Relaxed point defects in WReCo2P2 (Pmn21)

Each is one defect in a periodic cell, named by the atoms that it adds and removes. Nearby atoms may have rearranged, and its site needn't be the most stable one. Unless it was free, the lattice is the bulk crystal's, which may come from another functional.

One interstitial H atom (Co16HP16Re8W8, net moment 9.4 μB), relaxed in r2SCAN with the lattice free:
49
Lattice="0 -5.689 -6.6348 -7.5543 5.6948 -0.0049 -15.1085 22.7791 -0.0197" pbc="T T T"
Co -5.66 0.655 -6.177
Co -9.437 6.342 -6.183
Co -13.219 12.037 -6.188
Co -16.997 17.74 -6.192
P -1.89 -2.922 -5.824
P -5.658 2.773 -5.829
P -9.431 8.466 -5.841
P -13.225 14.161 -5.846
W -3.768 -1.24 -5.507
W -7.551 4.444 -5.477
W -11.334 10.15 -5.517
W -15.105 15.852 -5.511
Re -3.765 1.62 -4.418
Re -7.551 7.309 -4.434
Re -11.337 13.01 -4.428
Re -15.105 18.729 -4.417
P -17.039 17.025 -4.156
P -20.726 22.72 -4.161
P -9.44 5.659 -4.121
P -13.217 11.353 -4.126
Co -5.658 3.5 -3.767
Co -9.438 9.19 -3.785
Co -13.218 14.885 -3.79
Co -16.998 20.584 -3.782
Co -7.551 5.113 -2.851
Co -11.341 10.764 -2.865
Co -15.105 16.42 -2.854
Co -18.87 22.154 -2.875
H -15.105 18.035 -2.779
P -3.77 2.955 -2.51
P -7.551 8.615 -2.515
P -11.332 14.344 -2.52
P -15.105 20.112 -2.505
W -9.443 6.967 -2.192
W -13.214 12.662 -2.197
W -17.027 18.328 -2.216
W -20.738 24.023 -2.221
Re -5.664 4.117 -1.095
Re -9.438 9.804 -1.103
Re -13.219 15.499 -1.108
Re -16.992 21.202 -1.11
P -7.551 5.77 -0.785
P -11.329 11.454 -0.805
P -15.105 17.126 -0.764
P -18.882 22.843 -0.815
Co -7.551 7.922 -0.454
Co -11.324 13.611 -0.468
Co -15.105 19.295 -0.498
Co -18.887 25 -0.478
